Relaxed point defects in NbRuSb (F-43m)

Each is one defect in a periodic cell, named by the atoms that it adds and removes. Nearby atoms may have rearranged, and its site needn't be the most stable one. Unless it was free, the lattice is the bulk crystal's, which may come from another functional.

One interstitial Nb atom (Nb37Ru36Sb36, charge +4, atomic moments summing to 0.9 μB), relaxed in r2SCAN+rVV10:
109
Lattice="0 -6.1451 12.2902 12.2902 0 6.1451 -6.1451 12.2902 0" pbc="T T T"
Sb -3.071 6.149 0.033
Ru 1.528 1.548 1.542
Ru -1.525 4.614 1.54
Nb 0.008 3.074 3.05
Sb -0.01 0.006 3.052
Nb 3.077 0.011 3.074
Sb 6.14 0.001 3.071
Sb 3.08 3.076 3.063
Nb -3.067 6.151 3.082
Sb -0.01 6.159 3.082
Sb -3.075 9.22 3.093
Nb -0.003 9.223 3.082
Ru 1.532 -1.528 4.617
Ru -1.537 1.54 4.647
Ru 4.614 1.554 4.607
Ru 1.564 4.642 4.583
Ru -1.537 7.691 4.627
Ru 4.608 7.691 4.604
Ru 1.531 10.76 4.605
Nb 0.071 -0.065 6.077
Sb 3.103 0.014 6.144
Nb 6.158 0.003 6.14
Sb 9.221 -0.001 6.131
Nb 12.285 -0.001 6.148
Nb 3.105 3.074 6.145
Sb 6.164 3.071 6.142
Nb 9.23 3.067 6.143
Sb 0.072 3.158 6.062
Nb 6.147 6.152 6.149
Sb -0.001 9.237 6.149
Nb 3.068 9.22 6.141
Sb -3.076 6.174 6.157
Nb -0.001 6.177 6.151
Sb 3.081 6.155 6.151
Nb -3.068 9.224 6.159
Sb 6.133 9.214 6.155
Ru 4.605 -1.521 7.682
Ru 1.503 1.531 7.67
Ru 7.697 1.539 7.676
Nb -1.517 1.558 7.702
Ru -1.549 4.582 7.678
Ru 4.617 4.602 7.671
Ru -4.616 7.685 7.697
Ru 1.526 7.68 7.671
Ru 7.684 7.692 7.692
Ru 4.599 10.758 7.684
Nb -0.002 -3.097 9.22
Sb 3.076 -3.065 9.213
Nb 3.099 0.002 9.214
Sb 6.152 0.004 9.204
Nb 9.215 -0.009 9.198
Sb 3.086 3.069 9.211
Nb 6.153 3.067 9.212
Sb 9.228 3.069 9.198
Nb 3.075 6.143 9.216
Sb 6.141 6.146 9.215
Nb -3.075 6.17 9.224
Sb -0.009 6.16 9.214
Nb -0.007 9.211 9.21
Sb 3.069 9.205 9.205
Nb 6.136 9.216 9.221
Sb 0.073 -0.083 9.294
Nb 0.069 3.143 9.29
Sb -3.165 3.151 9.293
Ru 7.65 -1.569 10.72
Ru -1.551 1.53 10.723
Ru 4.609 1.528 10.745
Ru -1.551 7.678 10.745
Ru 1.56 -1.556 10.78
Ru -4.641 4.637 10.786
Ru 1.548 4.624 10.769
Ru 7.679 4.613 10.755
Ru 4.604 7.679 10.756
Sb 9.14 -0.08 12.211
Nb 9.147 3.142 12.223
Sb -0.006 -3.078 12.286
Nb 3.073 -3.075 12.292
Sb 6.131 -3.084 12.284
Nb 9.208 -3.096 12.281
Nb -0.001 0.001 12.317
Sb 3.07 0.01 12.296
Nb 6.13 -0.011 12.281
Nb -3.076 3.073 12.323
Sb -0.017 3.071 12.305
Nb 3.068 3.067 12.295
Sb 6.12 3.06 12.292
Nb -0.007 6.145 12.296
Sb 3.075 6.142 12.3
Nb 6.137 6.139 12.297
Sb -3.075 6.154 12.302
Sb 6.134 9.195 12.298
Ru 7.674 -4.608 13.82
Ru 4.611 -1.529 13.816
Ru 10.75 -1.499 13.824
Ru 1.52 1.536 13.823
Ru 7.715 1.535 13.823
Ru -1.553 4.607 13.833
Ru 4.602 4.596 13.831
Sb 9.22 -3.096 15.347
Nb 6.146 -3.074 15.351
Nb 9.147 -0.067 15.431
Nb 3.072 0.003 15.36
Sb 6.12 0.005 15.355
Sb 3.053 3.068 15.362
Nb 6.113 3.068 15.367
Nb 3.065 6.136 15.363
Sb 6.131 6.137 15.357
Ru 10.756 -4.605 16.889
Ru 7.689 -1.529 16.894

One interstitial Ru atom (Nb36Ru37Sb36, charge +3, atomic moments summing to 0.9 μB), relaxed in r2SCAN+rVV10:
109
Lattice="0 -6.1451 12.2902 12.2902 0 6.1451 -6.1451 12.2902 0" pbc="T T T"
Ru 1.53 1.546 1.55
Ru -1.525 4.612 1.536
Sb -0.008 0.005 3.074
Nb 3.08 -0.001 3.076
Nb 0.011 3.076 3.059
Sb 3.089 3.072 3.065
Nb -3.067 6.146 3.073
Sb -0.001 6.155 3.071
Sb -3.061 9.209 3.074
Nb 0.007 9.22 3.072
Ru 1.55 -1.55 4.597
Ru 4.616 1.547 4.612
Ru 1.568 4.635 4.583
Ru -1.529 7.679 4.621
Ru 4.619 7.689 4.602
Ru 1.538 10.757 4.605
Ru -1.534 1.541 4.663
Nb 0.052 -0.049 6.094
Sb 3.077 0.01 6.145
Nb 6.153 -0.001 6.142
Sb 9.22 0.001 6.135
Sb 0.061 3.138 6.082
Nb 3.097 3.074 6.144
Sb 6.16 3.067 6.148
Nb 9.228 3.07 6.147
Nb 6.153 6.148 6.147
Nb 0.008 6.16 6.146
Sb 3.086 6.153 6.148
Nb -3.066 9.214 6.146
Sb 0 9.228 6.144
Nb 3.073 9.218 6.144
Nb 12.279 0.01 6.162
Sb -3.065 6.15 6.158
Sb 6.136 9.221 6.155
Ru 4.603 -1.526 7.677
Ru -1.515 1.539 7.674
Ru 1.486 1.54 7.678
Ru 7.697 1.537 7.682
Ru -1.534 4.555 7.682
Ru 4.615 4.599 7.673
Ru -4.612 7.681 7.688
Ru 1.528 7.674 7.671
Ru 7.688 7.686 7.678
Ru 4.601 10.76 7.689
Nb 0.009 -3.086 9.222
Sb 3.08 -3.076 9.213
Nb 3.089 -0.004 9.218
Sb 6.146 -0.001 9.205
Nb 9.214 -0.01 9.208
Sb 3.081 3.062 9.211
Nb 6.155 3.07 9.216
Sb 9.233 3.066 9.212
Sb -0.006 6.142 9.212
Nb 3.08 6.141 9.218
Sb 6.144 6.149 9.21
Nb -3.079 6.151 9.229
Nb -0.007 9.201 9.205
Sb 3.069 9.203 9.207
Nb 6.149 9.215 9.219
Sb 0.065 -0.066 9.281
Sb -3.138 3.14 9.286
Nb 0.054 3.119 9.269
Ru 7.655 -1.566 10.723
Ru -1.536 1.536 10.694
Ru 4.615 1.531 10.748
Ru 7.678 4.619 10.745
Ru -1.541 7.67 10.748
Ru 1.566 -1.559 10.777
Ru -4.638 4.64 10.785
Ru 1.552 4.617 10.763
Ru 4.609 7.683 10.757
Sb 9.155 -0.07 12.221
Nb 9.176 3.122 12.243
Sb 0.001 -3.077 12.289
Nb 3.084 -3.081 12.299
Sb 6.138 -3.086 12.283
Nb 9.215 -3.087 12.281
Sb 12.284 -3.076 12.299
Sb -3.056 0.01 12.298
Nb 0.014 -0.004 12.301
Sb 3.081 0.004 12.295
Nb 6.146 -0.01 12.281
Nb -3.079 3.082 12.303
Sb -0.011 3.065 12.289
Nb 3.082 3.07 12.293
Sb 6.148 3.059 12.297
Nb 0.004 6.141 12.295
Sb 3.081 6.141 12.297
Nb 6.147 6.143 12.292
Sb -3.076 6.153 12.304
Ru 7.686 -4.604 13.821
Ru 4.623 -1.529 13.82
Ru 10.758 -1.478 13.825
Ru 1.533 1.538 13.819
Ru 7.748 1.537 13.825
Ru -1.536 4.607 13.825
Ru 4.616 4.599 13.828
Sb 9.231 -3.078 15.346
Sb 6.147 -6.143 15.36
Nb 6.155 -3.074 15.356
Nb 3.086 0.007 15.358
Sb 6.146 0.012 15.352
Nb 9.177 -0.045 15.408
Sb 3.069 3.071 15.36
Nb 6.141 3.078 15.371
Nb 3.075 6.142 15.361
Sb 6.135 6.147 15.364
Ru 10.756 -4.598 16.892
Ru 7.687 -1.538 16.899

One interstitial Ru atom (Nb36Ru37Sb36, charge +4), relaxed in r2SCAN+rVV10:
109
Lattice="0 -6.1451 12.2902 12.2902 0 6.1451 -6.1451 12.2902 0" pbc="T T T"
Sb -3.061 6.156 0.013
Ru 1.528 1.547 1.548
Ru -1.527 4.611 1.535
Sb -0.011 0.007 3.07
Nb 3.078 0.003 3.079
Nb 0.008 3.077 3.057
Sb 3.086 3.073 3.065
Nb -3.069 6.147 3.076
Sb -0.006 6.156 3.074
Sb -3.064 9.21 3.081
Nb 0.005 9.222 3.075
Ru 1.543 -1.545 4.602
Ru 4.616 1.551 4.61
Ru 1.563 4.632 4.585
Ru -1.531 7.681 4.624
Ru 4.615 7.688 4.602
Ru 1.536 10.755 4.606
Ru -1.534 1.542 4.663
Nb 0.053 -0.045 6.094
Sb 3.08 0.013 6.145
Nb 6.152 -0.001 6.143
Sb 9.219 0.002 6.135
Sb 0.056 3.136 6.085
Nb 3.096 3.076 6.146
Sb 6.159 3.068 6.148
Nb 9.228 3.072 6.147
Nb 6.149 6.149 6.148
Sb -0.003 9.229 6.148
Nb 3.071 9.22 6.143
Nb 12.277 0.006 6.159
Sb -3.069 6.152 6.159
Nb 0.003 6.161 6.151
Sb 3.083 6.154 6.15
Nb -3.068 9.217 6.15
Sb 6.134 9.22 6.155
Ru 4.602 -1.523 7.679
Ru -1.517 1.54 7.68
Ru 1.486 1.542 7.678
Ru 7.696 1.539 7.681
Ru -1.535 4.556 7.683
Ru 4.617 4.598 7.67
Ru -4.614 7.683 7.69
Ru 1.524 7.674 7.672
Ru 7.686 7.688 7.681
Ru 4.6 10.759 7.688
Nb 0.004 -3.085 9.22
Sb 3.078 -3.074 9.212
Nb 3.089 0 9.217
Sb 6.147 0.001 9.205
Nb 9.213 -0.009 9.208
Sb 3.08 3.066 9.213
Nb 6.155 3.07 9.218
Sb 9.231 3.067 9.212
Sb -0.009 6.144 9.215
Nb 3.078 6.141 9.218
Sb 6.142 6.149 9.212
Nb -3.077 6.154 9.227
Nb -0.009 9.203 9.207
Sb 3.066 9.204 9.208
Nb 6.144 9.218 9.221
Sb 0.062 -0.061 9.28
Sb -3.138 3.139 9.282
Nb 0.053 3.12 9.273
Ru 7.654 -1.565 10.724
Ru -1.54 1.537 10.698
Ru 4.614 1.531 10.748
Ru 7.677 4.617 10.747
Ru -1.546 7.672 10.749
Ru 1.562 -1.557 10.776
Ru -4.638 4.637 10.784
Ru 1.549 4.617 10.764
Ru 4.607 7.683 10.756
Sb 9.153 -0.067 12.22
Nb 9.172 3.123 12.242
Sb -0.002 -3.078 12.288
Nb 3.078 -3.077 12.296
Sb 6.136 -3.084 12.282
Nb 9.213 -3.085 12.282
Sb 12.278 -3.077 12.301
Nb 0.009 -0.001 12.305
Sb 3.077 0.007 12.295
Nb 6.143 -0.009 12.283
Nb -3.079 3.082 12.307
Sb -0.013 3.067 12.292
Nb 3.078 3.07 12.293
Sb 6.143 3.059 12.296
Nb -0.001 6.142 12.296
Sb 3.078 6.143 12.298
Nb 6.144 6.144 12.293
Sb -3.077 6.154 12.305
Ru 7.682 -4.603 13.821
Ru 4.619 -1.528 13.819
Ru 10.758 -1.474 13.825
Ru 1.529 1.537 13.82
Ru 7.745 1.538 13.826
Ru -1.542 4.605 13.829
Ru 4.612 4.598 13.829
Sb 9.231 -3.078 15.343
Sb 6.145 -6.143 15.361
Nb 6.153 -3.07 15.351
Nb 3.08 0.004 15.361
Sb 6.14 0.013 15.351
Nb 9.172 -0.042 15.41
Sb 3.065 3.071 15.36
Nb 6.134 3.079 15.369
Nb 3.072 6.142 15.361
Sb 6.133 6.145 15.362
Ru 10.756 -4.6 16.891
Ru 7.686 -1.536 16.896

One Nb vacancy (Nb35Ru36Sb36, charge -5), relaxed in r2SCAN+rVV10:
107
Lattice="0 -6.1451 12.2902 12.2902 0 6.1451 -6.1451 12.2902 0" pbc="T T T"
Ru -1.523 4.617 1.521
Ru 1.652 1.656 1.65
Sb 0.005 -0.004 2.933
Nb 3.069 0.023 3.067
Sb 6.135 0.004 3.078
Nb 0.032 3.069 3.059
Sb 3.122 3.129 3.125
Nb -3.069 6.144 3.059
Sb 0.002 6.144 3.072
Nb 3.086 6.173 3.091
Sb -3.082 9.223 3.063
Nb -0.001 9.23 3.076
Ru 1.529 -1.529 4.607
Ru -1.519 1.528 4.59
Ru 4.639 1.561 4.635
Ru 1.552 4.643 4.634
Ru -1.543 7.688 4.603
Ru 4.615 7.7 4.624
Ru 1.528 10.771 4.622
Nb 0.011 -0.004 6.094
Sb 3.092 -0.002 6.13
Sb 9.346 0.003 6.147
Nb -3.055 3.059 6.115
Sb 0.017 3.062 6.12
Nb 9.233 3.072 6.12
Sb -3.073 6.141 6.145
Nb -0.001 6.146 6.141
Nb -3.086 9.214 6.143
Sb -0.001 9.217 6.148
Nb 6.185 0.003 6.153
Nb 3.093 3.082 6.157
Sb 6.168 3.105 6.158
Sb 3.082 6.168 6.164
Nb 6.149 6.193 6.155
Nb 3.076 9.229 6.175
Sb 6.147 9.349 6.15
Ru -1.513 4.591 7.649
Ru 4.599 -1.544 7.69
Ru 1.553 1.537 7.672
Ru 7.683 1.533 7.675
Ru 4.608 4.618 7.7
Ru -4.624 7.668 7.675
Ru 1.503 7.658 7.698
Ru 7.675 7.681 7.674
Ru 4.492 10.637 7.798
Nb -0.024 -3.086 9.219
Sb 3.053 -3.089 9.221
Sb 0.011 -0.023 9.185
Nb 3.071 -0.016 9.219
Sb 6.147 -0.002 9.214
Nb 9.224 -0.026 9.203
Sb -3.022 3.022 9.161
Nb 0.012 3.053 9.206
Sb 3.077 3.064 9.224
Nb 6.16 3.069 9.217
Sb 9.234 3.069 9.199
Nb -3.087 6.114 9.219
Sb -0.026 6.126 9.226
Nb 3.062 6.13 9.237
Sb 6.147 6.158 9.238
Nb -0.029 9.198 9.228
Nb 6.119 9.221 9.213
Sb 3.015 9.164 9.266
Ru -4.495 4.49 10.637
Ru -1.511 1.507 10.731
Ru 7.69 4.6 10.745
Ru 1.53 -1.535 10.757
Ru 7.647 -1.549 10.767
Ru 4.608 1.537 10.753
Ru 1.526 4.592 10.754
Ru -1.556 7.666 10.762
Ru 4.585 7.654 10.784
Sb 0.002 -3.202 12.286
Nb 3.059 -3.081 12.316
Sb 6.107 -3.074 12.291
Nb 9.197 -3.082 12.289
Sb -3.067 0.007 12.285
Nb 0.009 -0.04 12.287
Sb 3.068 -0.003 12.292
Nb 6.141 0.002 12.287
Sb 9.217 -0.004 12.251
Nb -3.077 3.075 12.264
Sb -0.015 3.05 12.292
Nb 3.075 3.073 12.304
Sb 6.146 3.075 12.292
Sb -3.212 6.138 12.292
Nb -0.051 6.134 12.293
Sb 3.038 6.132 12.313
Nb 6.142 6.135 12.33
Sb 6.14 9.209 12.281
Ru 7.643 -4.597 13.816
Ru 4.623 -1.5 13.838
Ru 10.743 -1.524 13.788
Ru 1.545 1.546 13.836
Ru 7.694 1.523 13.791
Ru -1.539 4.617 13.82
Ru 4.611 4.616 13.827
Sb 9.167 -3.024 15.311
Nb 9.226 -0.001 15.34
Nb 6.146 -3.053 15.371
Sb 6.147 0.036 15.363
Sb 3.073 3.09 15.378
Nb 6.17 3.084 15.369
Nb 3.075 6.167 15.376
Sb 6.14 6.141 15.492
Ru 10.64 -4.491 16.784
Ru 7.672 -1.498 16.888

One Nb vacancy (Nb35Ru36Sb36, charge -4, atomic moments summing to 0.9 μB), relaxed in r2SCAN+rVV10:
107
Lattice="0 -6.1451 12.2902 12.2902 0 6.1451 -6.1451 12.2902 0" pbc="T T T"
Ru -1.526 4.612 1.528
Ru 1.603 1.589 1.581
Sb -0.001 -0.011 2.979
Nb 3.07 -0.003 3.067
Sb 6.142 0.002 3.077
Nb 0.014 3.06 3.053
Sb 3.09 3.094 3.089
Nb -3.07 6.141 3.063
Sb 0.003 6.141 3.071
Nb 3.085 6.164 3.088
Sb -3.077 9.209 3.071
Nb 0.008 9.225 3.083
Ru 1.535 -1.534 4.608
Ru -1.523 1.535 4.592
Ru 4.622 1.556 4.617
Ru 1.551 4.624 4.616
Ru -1.536 7.681 4.608
Ru 4.617 7.699 4.623
Ru 1.533 10.771 4.625
Nb 0.01 -0.003 6.104
Sb 3.089 -0.001 6.132
Nb 6.183 0.004 6.148
Sb 9.347 0.003 6.149
Nb -3.06 3.064 6.122
Sb 0.014 3.063 6.124
Nb 3.087 3.076 6.148
Nb 9.223 3.069 6.119
Sb -3.073 6.139 6.144
Nb 0.003 6.141 6.141
Nb -3.081 9.211 6.145
Sb 0.001 9.217 6.148
Sb 6.158 3.096 6.15
Sb 3.077 6.161 6.155
Nb 6.147 6.185 6.152
Nb 3.08 9.232 6.181
Sb 6.149 9.339 6.153
Ru 4.603 -1.54 7.685
Ru 1.549 1.536 7.673
Ru 7.678 1.532 7.671
Ru -1.519 4.592 7.656
Ru 4.605 4.615 7.693
Ru -4.62 7.67 7.675
Ru 1.509 7.66 7.694
Ru 7.677 7.677 7.676
Ru 4.502 10.646 7.801
Nb -0.022 -3.083 9.216
Sb 3.057 -3.081 9.211
Sb 0.007 -0.019 9.191
Nb 3.073 -0.01 9.217
Sb 6.144 0 9.214
Nb 9.219 -0.024 9.204
Sb -3.031 3.037 9.177
Nb 0.011 3.056 9.21
Sb 3.075 3.065 9.222
Nb 6.155 3.068 9.215
Sb 9.223 3.066 9.2
Nb -3.081 6.128 9.217
Sb -0.018 6.126 9.225
Nb 3.065 6.13 9.233
Sb 6.143 6.152 9.233
Nb -0.021 9.204 9.222
Nb 6.123 9.216 9.215
Sb 3.02 9.167 9.267
Ru -1.518 1.513 10.735
Ru -4.493 4.518 10.668
Ru 7.687 4.601 10.746
Ru 1.535 -1.533 10.754
Ru 7.648 -1.545 10.766
Ru 4.608 1.537 10.755
Ru 1.531 4.595 10.758
Ru -1.549 7.676 10.753
Ru 4.589 7.654 10.782
Sb -0.005 -3.158 12.28
Nb 3.06 -3.082 12.29
Sb 6.114 -3.074 12.291
Nb 9.2 -3.079 12.29
Sb -3.07 0 12.285
Nb 0.007 -0.031 12.29
Sb 3.067 -0.001 12.292
Nb 6.14 0.002 12.291
Sb 9.214 0.001 12.257
Nb -3.073 3.068 12.28
Sb -0.01 3.052 12.293
Nb 3.08 3.073 12.307
Sb 6.146 3.076 12.295
Sb -3.136 6.131 12.287
Nb -0.029 6.134 12.293
Sb 3.05 6.131 12.314
Nb 6.145 6.135 12.326
Sb 6.141 9.21 12.283
Ru 7.648 -4.601 13.814
Ru 4.608 -1.517 13.833
Ru 10.744 -1.521 13.79
Ru 1.545 1.544 13.837
Ru 7.693 1.53 13.802
Ru -1.534 4.608 13.832
Ru 4.617 4.615 13.835
Sb 9.168 -3.023 15.314
Nb 9.221 0.002 15.345
Nb 6.137 -3.058 15.366
Sb 6.141 0.03 15.358
Sb 3.076 3.089 15.38
Nb 6.172 3.09 15.38
Nb 3.08 6.173 15.383
Sb 6.146 6.144 15.485
Ru 10.648 -4.487 16.793
Ru 7.665 -1.503 16.887
